Relaxed structures from a DFT study of these cases:
- (cyclopentadienyl)tris(dimethylamido)hafnium adsorbed on a full inhibitor layer of hexafluoroacetylacetone (enol) (bound by Hhfac + OH* → C5HO2F6* + H2O; 2.5 per nm²) on amorphous HfO2 with 6.7 OH per nm²
- the reaction [C5HF6O2]* + HfCp(NMe2)3 → NMe2* + [C5HF6O2]Hf(C5H5)(NMe2)2* (HfCp(NMe2)3 = (cyclopentadienyl)tris(dimethylamido)hafnium) at a full inhibitor layer of hexafluoroacetylacetone (enol) (bound by Hhfac + OH* → C5HO2F6* + H2O; 2.5 per nm²) on amorphous HfO2 with 6.7 OH per nm²
- the reaction O-H* + HfCp(NMe2)3 → O-Hf(C5H5)(NMe2)2* + HNMe2 (HfCp(NMe2)3 = (cyclopentadienyl)tris(dimethylamido)hafnium) at a full inhibitor layer of hexafluoroacetylacetone (enol) (bound by Hhfac + OH* → C5HO2F6* + H2O; 2.5 per nm²) on amorphous HfO2 with 6.7 OH per nm²
- (cyclopentadienyl)tris(dimethylamido)hafnium adsorbed on a full inhibitor layer of hexafluoroacetylacetone (enol) (bound by Hhfac + OH* → C5HO2F6* + H2O; 2.5 per nm²), less one molecule per cell, on amorphous HfO2 with 6.7 OH per nm²
- the reaction O-H* + HfCp(NMe2)3 → O-Hf(C5H5)(NMe2)2* + HNMe2 (HfCp(NMe2)3 = (cyclopentadienyl)tris(dimethylamido)hafnium) at a full inhibitor layer of hexafluoroacetylacetone (enol) (bound by Hhfac + OH* → C5HO2F6* + H2O; 2.5 per nm²), less one molecule per cell, on amorphous HfO2 with 6.7 OH per nm²
- the reaction [C5HF6O2]* + HfCp(NMe2)3 → NMe2* + [C5HF6O2]Hf(C5H5)(NMe2)2* (HfCp(NMe2)3 = (cyclopentadienyl)tris(dimethylamido)hafnium) at a full inhibitor layer of hexafluoroacetylacetone (enol) (bound by Hhfac + OH* → C5HO2F6* + H2O; 2.5 per nm²), less one molecule per cell, on amorphous HfO2 with 6.7 OH per nm²

They can include metastable forms and reference structures, such as a clean host or a free molecule. Learned potentials proposed many of the starting structures, and made any amorphous part.

A slab (C21F12H37Hf29N3O65), relaxed in r2SCAN+rVV10 with the first 49 atoms held:
167
Lattice="11.0452 0 0 -0.3012 10.8186 0 0 0 32.5" pbc="T T F"
H 3.936 6.808 6
O 4.147 7.473 6.655
H 0.503 1.544 7.021
H 2.618 3.776 7.005
O 1.034 0.885 7.479
O 1.971 3.436 7.627
H 6.892 8.544 7.691
O 1.544 9.102 7.869
O 9.528 8.735 8.066
Hf 3.057 7.979 8.209
H 4.377 10.627 8.22
O 2.018 6.307 8.3
O 4.565 9.685 8.312
O 6.901 8.257 8.61
Hf -0.088 9.996 8.559
O 10.165 4.413 8.75
Hf 2.333 1.742 8.914
O 4.261 1.958 8.916
Hf 1.026 4.792 8.981
H 6.879 6.044 8.958
O 9.872 0.572 9.287
O 6.962 5.309 9.578
O 7.571 2.533 9.751
Hf 8.725 8.243 9.782
O 1.72 0.124 9.932
Hf 5.617 9.168 10.042
O 1.548 3.061 10.13
Hf 8.717 4.309 10.109
O 3.958 7.954 10.117
Hf 5.618 2.347 10.356
O 9.403 6.454 10.389
O 10.53 9.066 10.431
O 5.564 0.263 10.567
Hf 8.797 1.012 10.78
O 7.66 9.826 10.836
O 0.983 5.385 10.872
O 5.046 4.194 10.951
O 6.887 7.56 10.973
O 9.74 2.813 11.216
Hf 6.206 5.764 11.69
O 1.466 8.172 11.661
Hf 0.733 10.249 11.7
Hf -0.152 6.857 11.828
Hf 0.517 3.438 11.92
O 7.726 4.499 11.956
O 4.279 2.079 12.061
O 6.846 1.814 12.203
Hf 3.387 7.977 12.179
O 5.192 9.052 12.168
O 9.953 0.184 12.26
O 0.992 1.496 12.351
O 4.19 6.145 12.384
O 10.29 5.049 12.601
O 2.788 10.18 12.565
Hf 5.154 0.313 12.655
Hf 7.402 8.713 12.731
O 9.412 8.13 12.808
Hf 4.063 3.934 12.852
O 2.077 4.104 13.191
O 6.884 6.84 13.362
O 6.697 10.463 13.505
Hf 7.412 3.172 13.606
O 5.797 4.376 13.659
O 0.419 9.91 13.725
O 0.396 6.871 13.922
Hf 10.741 1.065 13.99
O -0.042 3.156 14.19
O 8.822 1.77 14.311
O 3.047 8.092 14.268
O 4.436 0.187 14.548
Hf 10.284 5.148 14.583
O 3.791 2.762 14.723
Hf 2.247 10.121 14.731
O 8.316 4.717 14.773
Hf 10.136 8.614 14.769
O 7.873 8.702 14.908
H 4.841 7.572 15.03
O 1.517 1.203 15.056
O 6.479 1.938 15.075
Hf 1.89 3.301 15.1
Hf 7.83 0.195 15.171
Hf 7.461 6.611 15.237
Hf 1.899 6.836 15.409
O 9.55 10.522 15.377
O 3.337 5.279 15.456
O 9.485 6.831 15.616
O 5.441 7.142 15.663
O 0.836 5.027 15.815
O 0.948 8.626 15.855
Hf 4.771 1.559 16.062
O 3.056 10.649 16.628
O 6.419 0.092 16.693
H 7.063 4.606 16.922
O 6.768 5.523 16.906
Hf 4.61 5.675 16.91
O 5.048 3.555 17.015
O 2.4 2.733 17.168
F 10.755 2.688 17.193
O 2.954 7.021 17.217
H 5.901 10.147 17.238
H 2.433 10.675 17.362
H 2.958 7.81 17.766
H 5.007 3.348 17.956
C 1.817 2.353 18.219
O 5.436 7.348 18.29
O 4.605 1.369 18.402
C 0.356 2.81 18.373
H 10.219 8.878 18.444
F 0.304 4.096 18.735
H 0.533 6.942 18.78
O 4.084 5.05 18.951
H 0.547 9.851 18.97
C 2.375 1.605 19.243
F 6.442 9.633 19.244
C 3.722 1.21 19.267
F 10.724 2.095 19.276
C 10.695 9.318 19.334
C 5.598 7.425 19.52
H 1.894 7.801 19.525
C 0.91 7.343 19.732
F 7.839 8.065 19.742
H 10.007 10.05 19.761
C 6.594 8.509 19.962
H 1.756 1.365 20.093
C 4.322 5.468 20.123
F 3.799 9.895 20.184
N -0.01 8.298 20.304
H 1.079 6.494 20.4
C 4.166 0.396 20.502
H 9.407 6.016 20.488
C 5.038 6.589 20.499
F 5.414 0.674 20.855
F 4.439 3.346 21.127
F 2.486 4.29 21.052
C 3.797 4.53 21.214
H 7.821 5.661 21.19
F 6.475 8.821 21.255
C 8.892 5.784 21.421
H 5.206 6.794 21.544
F 3.374 0.58 21.567
H 9.944 1.168 21.729
H 0.426 0.285 21.81
H 9.253 4.808 21.784
H 2.657 8.158 21.93
C 10.529 0.464 22.339
Hf 10.521 8.296 22.283
F 3.983 5 22.449
N 9.104 6.831 22.398
N 9.507 10.043 22.544
H 7.897 0.118 22.653
C 1.979 8.085 22.768
H 1.502 5.905 22.859
C 8.257 10.276 23.232
H 10.771 0.97 23.288
C 1.372 6.903 23.252
H 7.724 9.339 23.392
H 1.806 10.199 23.444
H 7.308 6.517 23.465
C 8.397 6.544 23.626
C 1.524 9.164 23.56
H 8.684 5.57 24.056
H 8.417 10.753 24.212
C 0.545 7.254 24.346
H 8.59 7.309 24.384
C 0.639 8.65 24.537
H -0.053 6.569 24.929
H 0.123 9.228 25.29

A slab (C21F12H37Hf29N3O65), relaxed in r2SCAN+rVV10 with the first 49 atoms held:
167
Lattice="11.0452 0 0 -0.3012 10.8186 0 0 0 32.5" pbc="T T F"
H 3.936 6.808 6
O 4.147 7.473 6.655
H 0.503 1.544 7.021
H 2.618 3.776 7.005
O 1.034 0.885 7.479
O 1.971 3.436 7.627
H 6.892 8.544 7.691
O 1.544 9.102 7.869
O 9.528 8.735 8.066
Hf 3.057 7.979 8.209
H 4.377 10.627 8.22
O 2.018 6.307 8.3
O 4.565 9.685 8.312
O 6.901 8.257 8.61
Hf -0.088 9.996 8.559
O 10.165 4.413 8.75
Hf 2.333 1.742 8.914
O 4.261 1.958 8.916
Hf 1.026 4.792 8.981
H 6.879 6.044 8.958
O 9.872 0.572 9.287
O 6.962 5.309 9.578
O 7.571 2.533 9.751
Hf 8.725 8.243 9.782
O 1.72 0.124 9.932
Hf 5.617 9.168 10.042
O 1.548 3.061 10.13
Hf 8.717 4.309 10.109
O 3.958 7.954 10.117
Hf 5.618 2.347 10.356
O 9.403 6.454 10.389
O 10.53 9.066 10.431
O 5.564 0.263 10.567
Hf 8.797 1.012 10.78
O 7.66 9.826 10.836
O 0.983 5.385 10.872
O 5.046 4.194 10.951
O 6.887 7.56 10.973
O 9.74 2.813 11.216
Hf 6.206 5.764 11.69
O 1.466 8.172 11.661
Hf 0.733 10.249 11.7
Hf -0.152 6.857 11.828
Hf 0.517 3.438 11.92
O 7.726 4.499 11.956
O 4.279 2.079 12.061
O 6.846 1.814 12.203
Hf 3.387 7.977 12.179
O 5.192 9.052 12.168
O 9.953 0.179 12.26
O 0.991 1.495 12.348
O 4.192 6.145 12.382
O 10.289 5.051 12.603
O 2.79 10.178 12.566
Hf 5.15 0.312 12.654
Hf 7.404 8.711 12.731
O 9.413 8.128 12.811
Hf 4.066 3.937 12.852
O 2.078 4.103 13.187
O 6.881 6.841 13.365
O 6.696 10.461 13.505
Hf 7.414 3.172 13.607
O 5.801 4.376 13.657
O 0.419 9.91 13.724
O 0.398 6.867 13.928
Hf 10.74 1.061 13.986
O -0.045 3.152 14.177
O 8.822 1.767 14.308
O 3.054 8.095 14.27
O 4.432 0.207 14.545
Hf 10.288 5.147 14.585
O 3.796 2.776 14.72
Hf 2.251 10.118 14.735
O 8.318 4.718 14.782
Hf 10.142 8.614 14.771
O 7.877 8.7 14.911
O 1.522 1.2 15.04
H 4.844 7.578 15.032
O 6.489 1.945 15.091
Hf 1.886 3.287 15.085
Hf 7.828 0.194 15.17
Hf 7.463 6.615 15.24
O 3.366 5.312 15.434
Hf 1.903 6.837 15.413
O 9.551 10.521 15.385
O 9.487 6.831 15.621
O 5.444 7.163 15.675
O 0.846 5.009 15.813
O 0.958 8.634 15.847
Hf 4.771 1.571 16.062
O 3.078 10.655 16.626
O 6.408 0.07 16.68
O 6.779 5.563 16.938
Hf 4.602 5.701 16.916
F 10.84 2.546 17.042
O 5.056 3.589 17.006
H 7.06 4.642 16.951
O 2.452 2.696 17.137
O 2.92 6.983 17.238
H 5.851 10.095 17.163
H 2.51 10.582 17.401
H 5.056 3.38 17.948
H 2.716 7.579 17.968
C 1.863 2.304 18.179
C 0.362 2.63 18.262
O 5.413 7.398 18.309
O 4.662 1.401 18.4
H 9.895 9.156 18.534
H 9.959 6.484 18.562
F 0.174 3.88 18.702
C 10.692 8.547 18.936
O 4.097 5.063 18.979
C 10.727 7.135 18.95
F 10.744 1.802 19.071
C 3.796 1.279 19.287
C 2.44 1.643 19.251
F 6.469 9.666 19.258
C 0.896 6.733 19.548
C 5.578 7.47 19.538
C 0.841 9.023 19.52
H 1.224 5.719 19.709
H 1.096 10.06 19.678
F 7.811 8.069 19.813
C 1.621 7.902 19.901
C 6.567 8.554 19.993
H 1.827 1.431 20.114
C 4.343 5.484 20.148
H 9.414 10.509 20.235
H 9.803 4.901 20.346
F 3.901 10.016 20.296
H 2.57 7.929 20.416
C 5.043 6.617 20.517
C 4.267 0.53 20.551
H 8.073 5.119 20.672
F 5.519 0.826 20.869
F 2.558 4.24 21.105
C 9.078 5.108 21.13
F 4.553 3.392 21.191
C 3.855 4.545 21.255
F 6.437 8.886 21.281
C 9.363 10.707 21.304
Hf 10.728 7.832 21.447
H 10.189 0.837 21.5
H 8.606 0.055 21.561
F 3.491 0.757 21.619
H 5.217 6.824 21.561
H 9.096 4.263 21.835
N 9.37 6.354 21.798
N 9.933 9.622 22.073
F 4.02 5.047 22.481
H 7.393 6.563 22.531
H 1.975 9.249 22.601
C 8.436 6.57 22.887
N 0.941 7.458 23
H 3.015 7.906 23.116
C 2.028 8.378 23.262
H 8.608 7.532 23.375
C 9.86 9.947 23.488
H 10.678 0.077 23.705
H 0.151 5.645 23.679
H 8.521 5.782 23.652
H 1.914 5.769 23.832
H 8.816 10.069 23.819
C 0.97 6.329 23.904
H 10.322 9.166 24.094
H 1.999 8.754 24.296
H 0.871 6.655 24.952

A slab (C10F12H14Hf28O65), relaxed in r2SCAN+rVV10 with the first 49 atoms held:
129
Lattice="11.0452 0 0 -0.3012 10.8186 0 0 0 30" pbc="T T F"
H 3.936 6.808 6
O 4.147 7.473 6.655
H 0.503 1.544 7.021
H 2.618 3.776 7.005
O 1.034 0.885 7.479
O 1.971 3.436 7.627
H 6.892 8.544 7.691
O 1.544 9.102 7.87
O 9.528 8.735 8.066
Hf 3.057 7.979 8.209
H 4.377 10.627 8.22
O 2.018 6.307 8.3
O 4.565 9.685 8.312
O 6.901 8.257 8.61
Hf -0.088 9.996 8.559
O 10.165 4.413 8.75
Hf 2.333 1.742 8.914
O 4.261 1.958 8.916
Hf 1.026 4.792 8.981
H 6.879 6.044 8.958
O 9.872 0.572 9.287
O 6.962 5.309 9.578
O 7.571 2.533 9.751
Hf 8.725 8.243 9.782
O 1.72 0.124 9.932
Hf 5.617 9.168 10.042
O 1.548 3.061 10.13
Hf 8.717 4.309 10.109
O 3.958 7.954 10.117
Hf 5.618 2.347 10.356
O 9.403 6.454 10.389
O 10.53 9.066 10.431
O 5.564 0.263 10.567
Hf 8.797 1.012 10.78
O 7.66 9.826 10.836
O 0.983 5.385 10.872
O 5.046 4.194 10.951
O 6.887 7.56 10.973
O 9.74 2.813 11.216
Hf 6.206 5.764 11.69
O 1.466 8.172 11.661
Hf 0.733 10.249 11.7
Hf -0.152 6.857 11.828
Hf 0.517 3.438 11.92
O 7.726 4.499 11.956
O 4.279 2.079 12.061
O 6.846 1.814 12.203
Hf 3.387 7.977 12.179
O 5.192 9.052 12.168
O 9.967 0.183 12.252
O 0.998 1.502 12.353
O 4.184 6.145 12.383
O 10.293 5.047 12.604
O 2.794 10.181 12.575
Hf 5.145 0.31 12.652
Hf 7.394 8.705 12.733
Hf 4.054 3.933 12.843
O 9.406 8.125 12.806
O 2.067 4.118 13.209
O 6.851 6.849 13.376
O 6.692 10.459 13.505
Hf 7.415 3.182 13.599
O 5.793 4.377 13.639
O 0.428 9.91 13.723
O 0.391 6.875 13.926
Hf 10.748 1.067 13.985
O -0.035 3.156 14.212
O 8.828 1.776 14.286
O 3.044 8.087 14.267
O 4.431 0.229 14.55
Hf 10.285 5.149 14.589
O 3.789 2.789 14.685
Hf 2.253 10.14 14.743
O 8.307 4.739 14.761
Hf 10.142 8.618 14.763
O 7.878 8.689 14.91
H 4.831 7.514 15.027
O 1.533 1.194 15.05
O 6.514 1.957 15.108
Hf 1.897 3.314 15.121
Hf 7.831 0.204 15.16
Hf 7.478 6.621 15.252
Hf 1.895 6.85 15.421
O 9.547 10.524 15.359
O 3.299 5.277 15.544
O 9.493 6.837 15.631
O 5.433 7.135 15.693
O 0.824 5.032 15.836
O 0.941 8.645 15.856
Hf 4.774 1.613 16.048
O 6.41 0.031 16.651
O 3.13 10.612 16.661
O 5.244 3.704 16.812
H 6.205 3.74 16.904
Hf 4.61 5.689 16.957
O 2.672 2.557 17.086
O 6.866 5.704 17.061
H 5.801 10.038 17.067
F 0.035 2.635 17.217
O 2.99 7.185 17.181
H 2.552 10.609 17.43
H 3.082 8.093 17.486
F 0.377 0.568 17.795
H 7.22 6 17.904
C 0.634 1.841 18.13
C 2.153 2.058 18.138
O 5.007 1.622 18.31
O 5.293 7.04 18.649
O 3.502 4.974 18.717
C 2.833 1.63 19.253
C 4.245 1.63 19.284
F 0.06 2.066 19.313
F 0.954 4.617 19.423
F 4.667 9.706 19.456
C 3.069 5.603 19.716
C 4.682 7.393 19.687
H 2.279 1.382 20.145
F 6.49 8.829 20.246
C 3.586 6.77 20.272
C 5.163 8.73 20.26
C 1.821 4.991 20.37
F 6.133 1.152 20.663
C 4.928 1.714 20.661
F 5.079 3.016 20.979
F 2.143 3.909 21.098
F 1.197 5.852 21.183
H 3.129 7.195 21.15
F 4.73 8.969 21.5
F 4.191 1.14 21.625

A slab (C10F12H14Hf28O65), relaxed in r2SCAN+rVV10 with the first 49 atoms held:
129
Lattice="11.0452 0 0 -0.3012 10.8186 0 0 0 30" pbc="T T F"
H 3.936 6.808 6
O 4.147 7.473 6.655
H 0.503 1.544 7.021
H 2.618 3.776 7.005
O 1.034 0.885 7.479
O 1.971 3.436 7.627
H 6.892 8.544 7.691
O 1.544 9.102 7.87
O 9.528 8.735 8.066
Hf 3.057 7.979 8.209
H 4.377 10.627 8.22
O 2.018 6.307 8.3
O 4.565 9.685 8.312
O 6.901 8.257 8.61
Hf -0.088 9.996 8.559
O 10.165 4.413 8.75
Hf 2.333 1.742 8.914
O 4.261 1.958 8.916
Hf 1.026 4.792 8.981
H 6.879 6.044 8.958
O 9.872 0.572 9.287
O 6.962 5.309 9.578
O 7.571 2.533 9.751
Hf 8.725 8.243 9.782
O 1.72 0.124 9.932
Hf 5.617 9.168 10.042
O 1.548 3.061 10.13
Hf 8.717 4.309 10.109
O 3.958 7.954 10.117
Hf 5.618 2.347 10.356
O 9.403 6.454 10.389
O 10.53 9.066 10.431
O 5.564 0.263 10.567
Hf 8.797 1.012 10.78
O 7.66 9.826 10.836
O 0.983 5.385 10.872
O 5.046 4.194 10.951
O 6.887 7.56 10.973
O 9.74 2.813 11.216
Hf 6.206 5.764 11.69
O 1.466 8.172 11.661
Hf 0.733 10.249 11.7
Hf -0.152 6.857 11.828
Hf 0.517 3.438 11.92
O 7.726 4.499 11.956
O 4.279 2.079 12.061
O 6.846 1.814 12.203
Hf 3.387 7.977 12.179
O 5.192 9.052 12.168
O 9.956 0.183 12.257
O 0.993 1.497 12.35
O 4.189 6.145 12.381
O 10.291 5.051 12.601
O 2.791 10.179 12.565
Hf 5.154 0.312 12.654
Hf 7.401 8.713 12.731
Hf 4.063 3.934 12.849
O 9.41 8.127 12.806
O 2.077 4.105 13.193
O 6.872 6.843 13.367
O 6.697 10.463 13.504
Hf 7.412 3.172 13.606
O 5.796 4.374 13.656
O 0.419 9.909 13.722
O 0.399 6.874 13.926
Hf 10.741 1.065 13.988
O -0.043 3.156 14.187
O 8.821 1.769 14.307
O 3.046 8.094 14.272
O 4.438 0.19 14.547
Hf 10.285 5.151 14.584
O 3.791 2.768 14.725
Hf 2.247 10.121 14.728
O 8.316 4.718 14.77
Hf 10.135 8.614 14.766
O 7.874 8.703 14.907
O 1.518 1.203 15.052
O 6.483 1.938 15.079
Hf 1.886 3.3 15.1
H 4.848 7.605 15.078
Hf 7.831 0.194 15.172
Hf 7.458 6.612 15.239
Hf 1.9 6.843 15.422
O 9.551 10.522 15.373
O 3.341 5.294 15.475
O 9.481 6.833 15.61
O 5.447 7.168 15.706
O 0.837 5.026 15.814
O 0.947 8.633 15.856
Hf 4.771 1.562 16.058
O 3.058 10.644 16.624
O 6.428 0.089 16.703
H 7.048 4.587 16.901
O 6.764 5.508 16.891
Hf 4.609 5.677 16.93
O 5.045 3.559 17.018
F 10.748 2.632 17.156
O 2.39 2.724 17.168
O 2.951 7.044 17.242
H 5.912 10.142 17.247
H 2.431 10.685 17.353
H 2.987 7.857 17.752
H 4.992 3.343 17.957
C 1.802 2.314 18.204
C 0.333 2.749 18.349
O 4.599 1.381 18.382
O 5.469 7.286 18.37
F 0.257 4.027 18.722
O 4.011 5.022 18.939
C 3.717 1.186 19.241
C 2.362 1.551 19.218
F 10.702 2.011 19.233
F 6.648 9.451 19.335
C 5.55 7.354 19.61
H 1.746 1.288 20.063
C 4.16 5.447 20.123
C 6.567 8.383 20.137
F 3.89 9.865 20.072
F 7.782 7.804 20.164
C 4.189 0.353 20.449
C 4.886 6.545 20.545
F 5.422 0.678 20.816
F 2.218 4.319 20.867
F 4.134 3.363 21.218
C 3.498 4.553 21.177
F 6.288 8.804 21.375
F 3.387 0.453 21.514
H 4.978 6.756 21.598
F 3.538 5.074 22.406

A slab (C10F12H14Hf28O65), relaxed in r2SCAN+rVV10 with the first 49 atoms held:
129
Lattice="11.0452 0 0 -0.3012 10.8186 0 0 0 30" pbc="T T F"
H 3.936 6.808 6
O 4.147 7.473 6.655
H 0.503 1.544 7.021
H 2.618 3.776 7.005
O 1.034 0.885 7.479
O 1.971 3.436 7.627
H 6.892 8.544 7.691
O 1.544 9.102 7.87
O 9.528 8.735 8.066
Hf 3.057 7.979 8.209
H 4.377 10.627 8.22
O 2.018 6.307 8.3
O 4.565 9.685 8.312
O 6.901 8.257 8.61
Hf -0.088 9.996 8.559
O 10.165 4.413 8.75
Hf 2.333 1.742 8.914
O 4.261 1.958 8.916
Hf 1.026 4.792 8.981
H 6.879 6.044 8.958
O 9.872 0.572 9.287
O 6.962 5.309 9.578
O 7.571 2.533 9.751
Hf 8.725 8.243 9.782
O 1.72 0.124 9.932
Hf 5.617 9.168 10.042
O 1.548 3.061 10.13
Hf 8.717 4.309 10.109
O 3.958 7.954 10.117
Hf 5.618 2.347 10.356
O 9.403 6.454 10.389
O 10.53 9.066 10.431
O 5.564 0.263 10.567
Hf 8.797 1.012 10.78
O 7.66 9.826 10.836
O 0.983 5.385 10.872
O 5.046 4.194 10.951
O 6.887 7.56 10.973
O 9.74 2.813 11.216
Hf 6.206 5.764 11.69
O 1.466 8.172 11.661
Hf 0.733 10.249 11.7
Hf -0.152 6.857 11.828
Hf 0.517 3.438 11.92
O 7.726 4.499 11.956
O 4.279 2.079 12.061
O 6.846 1.814 12.203
Hf 3.387 7.977 12.179
O 5.192 9.052 12.168
O 9.953 0.183 12.26
O 0.993 1.495 12.35
O 4.189 6.144 12.384
O 10.29 5.051 12.601
O 2.788 10.179 12.565
Hf 5.158 0.314 12.653
Hf 7.4 8.713 12.732
O 9.408 8.126 12.809
Hf 4.062 3.935 12.851
O 2.077 4.105 13.193
O 6.869 6.843 13.369
O 6.699 10.464 13.505
Hf 7.414 3.172 13.607
O 5.796 4.371 13.661
O 0.418 9.908 13.723
O 0.399 6.873 13.926
Hf 10.74 1.064 13.988
O -0.043 3.155 14.182
O 8.82 1.767 14.31
O 3.046 8.095 14.273
O 4.44 0.191 14.544
Hf 10.286 5.151 14.582
O 3.788 2.766 14.728
Hf 2.249 10.12 14.723
O 8.318 4.716 14.768
Hf 10.135 8.615 14.768
O 7.872 8.706 14.909
O 1.519 1.201 15.053
O 6.484 1.938 15.084
Hf 1.884 3.297 15.1
H 4.852 7.613 15.093
Hf 7.831 0.192 15.173
Hf 7.457 6.611 15.239
Hf 1.9 6.842 15.421
O 9.551 10.523 15.377
O 3.342 5.295 15.472
O 9.478 6.832 15.613
O 5.451 7.173 15.72
O 0.837 5.026 15.815
O 0.945 8.63 15.858
Hf 4.773 1.558 16.059
O 3.063 10.639 16.62
O 6.426 0.089 16.709
H 7.045 4.574 16.893
O 6.759 5.494 16.882
Hf 4.608 5.669 16.931
O 5.038 3.55 17.024
F 10.734 2.614 17.081
O 2.368 2.726 17.173
O 2.952 7.042 17.242
H 5.903 10.134 17.237
H 2.436 10.675 17.349
H 2.979 7.854 17.755
H 4.949 3.331 17.959
C 1.763 2.27 18.179
C 0.276 2.651 18.3
O 4.572 1.384 18.389
O 5.468 7.248 18.388
F 0.145 3.893 18.771
O 3.979 5.005 18.928
F 10.64 1.824 19.097
C 3.682 1.167 19.234
C 2.319 1.5 19.19
F 6.601 9.432 19.375
C 5.5 7.335 19.629
H 1.692 1.206 20.017
C 4.089 5.44 20.113
F 3.838 9.848 20.08
F 7.721 7.784 20.22
C 6.508 8.363 20.174
C 4.148 0.339 20.447
C 4.795 6.546 20.549
F 5.382 0.657 20.812
F 2.137 4.292 20.799
F 4.053 3.37 21.232
C 3.4 4.549 21.153
F 6.208 8.782 21.408
F 3.346 0.453 21.511
H 4.847 6.769 21.602
F 3.388 5.086 22.376

A slab (C21F12H37Hf29N3O65), relaxed in r2SCAN+rVV10 with the first 49 atoms held:
167
Lattice="11.0452 0 0 -0.3012 10.8186 0 0 0 32.5" pbc="T T F"
H 3.936 6.808 6
O 4.147 7.473 6.655
H 0.503 1.544 7.021
H 2.618 3.776 7.005
O 1.034 0.885 7.479
O 1.971 3.436 7.627
H 6.892 8.544 7.691
O 1.544 9.102 7.869
O 9.528 8.735 8.066
Hf 3.057 7.979 8.209
H 4.377 10.627 8.22
O 2.018 6.307 8.3
O 4.565 9.685 8.312
O 6.901 8.257 8.61
Hf -0.088 9.996 8.559
O 10.165 4.413 8.75
Hf 2.333 1.742 8.914
O 4.261 1.958 8.916
Hf 1.026 4.792 8.981
H 6.879 6.044 8.958
O 9.872 0.572 9.287
O 6.962 5.309 9.578
O 7.571 2.533 9.751
Hf 8.725 8.243 9.782
O 1.72 0.124 9.932
Hf 5.617 9.168 10.042
O 1.548 3.061 10.13
Hf 8.717 4.309 10.109
O 3.958 7.954 10.117
Hf 5.618 2.347 10.356
O 9.403 6.454 10.389
O 10.53 9.066 10.431
O 5.564 0.263 10.567
Hf 8.797 1.012 10.78
O 7.66 9.826 10.836
O 0.983 5.385 10.872
O 5.046 4.194 10.951
O 6.887 7.56 10.973
O 9.74 2.813 11.216
Hf 6.206 5.764 11.69
O 1.466 8.172 11.661
Hf 0.733 10.249 11.7
Hf -0.152 6.857 11.828
Hf 0.517 3.438 11.92
O 7.726 4.499 11.956
O 4.279 2.079 12.061
O 6.846 1.814 12.203
Hf 3.387 7.977 12.179
O 5.192 9.052 12.168
O 9.965 0.194 12.254
O 1.002 1.51 12.358
O 4.171 6.14 12.368
Hf 5.191 0.315 12.618
O 10.283 5.037 12.594
O 2.764 10.174 12.555
Hf 4.055 3.946 12.816
O 9.397 8.121 12.781
Hf 7.374 8.661 12.779
O 2.069 4.118 13.227
O 6.822 6.845 13.491
O 6.693 10.461 13.499
Hf 7.415 3.206 13.621
O 5.785 4.365 13.597
O 0.401 9.921 13.711
O 0.39 6.865 13.902
Hf 10.729 1.066 13.98
O -0.051 3.144 14.206
O 8.81 1.757 14.289
O 3.032 8.112 14.262
O 4.409 0.144 14.493
Hf 10.257 5.143 14.568
O 3.832 2.843 14.715
Hf 10.091 8.619 14.73
Hf 2.21 10.092 14.713
O 8.307 4.719 14.793
O 7.918 8.77 14.893
O 1.543 1.208 15.051
O 6.484 1.959 15.094
Hf 1.877 3.274 15.094
H 4.915 7.984 15.14
Hf 7.85 0.162 15.162
Hf 1.876 6.841 15.378
O 9.584 10.548 15.396
Hf 7.416 6.609 15.483
O 3.406 5.449 15.582
O 9.495 6.829 15.562
O 0.848 4.994 15.81
O 0.921 8.659 15.808
Hf 4.758 1.492 15.903
O 5.463 7.636 15.863
O 3.113 10.633 16.639
O 6.013 10.757 16.554
O 6.35 5.389 16.714
H 5.679 9.874 16.77
Hf 4.585 6.12 16.985
O 2.765 2.676 17.058
H 9.344 5.397 17.16
O 2.714 7.257 17.236
F 0.197 2.385 17.397
H 8.822 3.713 17.444
H 2.558 10.611 17.422
H 2.433 8.079 17.647
O 7.882 7.5 17.656
H 7.132 8.087 17.83
H 0.134 8.638 17.797
O 5.256 2.265 17.927
C 9.288 4.597 17.892
H 8.658 9.925 17.927
F 0.863 0.439 18.075
C 2.425 2.185 18.177
H 10.301 4.353 18.199
C 0.957 1.76 18.308
H 0.438 6.069 18.471
O 5.02 7.754 18.528
H 7.628 0.086 18.553
H 7.559 5.03 18.802
C 0.049 8.236 18.798
C 8.229 10.358 18.838
O 3.916 5.195 18.892
C 4.67 2.156 19.024
N 8.545 5.07 19.069
H 9.257 0.285 19.211
C 3.296 1.945 19.219
C 0.207 6.87 19.157
F 5.03 10.255 19.314
F 0.44 1.992 19.518
C 4.324 7.993 19.538
Hf 8.87 7.47 19.568
F 2.935 9.858 19.724
N 7.971 9.328 19.831
H 8.648 3.096 19.854
C 3.462 5.759 19.933
F 6.771 1.701 20.001
C -0.196 8.967 19.984
C 4.208 9.454 19.981
H 10.672 10.029 20.05
H 6.423 6.676 20.128
H 2.92 1.658 20.188
C 5.603 2.291 20.235
C 8.794 4.131 20.175
F 1.656 4.265 20.304
C 3.561 7.093 20.283
F 5.861 3.596 20.45
H 9.83 4.243 20.497
C 0.021 6.767 20.554
C 2.704 4.85 20.916
H 8.145 4.349 21.017
H 0.031 5.864 21.137
C -0.213 8.066 21.063
C 7.767 9.928 21.132
C 6.694 6.669 21.192
H 3.045 7.451 21.16
H 6.871 10.555 21.171
F 4.411 9.619 21.293
F 5.087 1.771 21.354
F 3.484 3.87 21.389
N 8.118 6.837 21.363
H 8.616 10.58 21.415
H 6.336 5.712 21.603
H 6.112 7.471 21.675
H 7.675 9.159 21.899
F 2.243 5.51 21.985
H 10.627 8.326 22.09
C 8.5 6.59 22.728
H 9.582 6.597 22.847
H 8.133 5.611 23.072
H 8.079 7.34 23.418
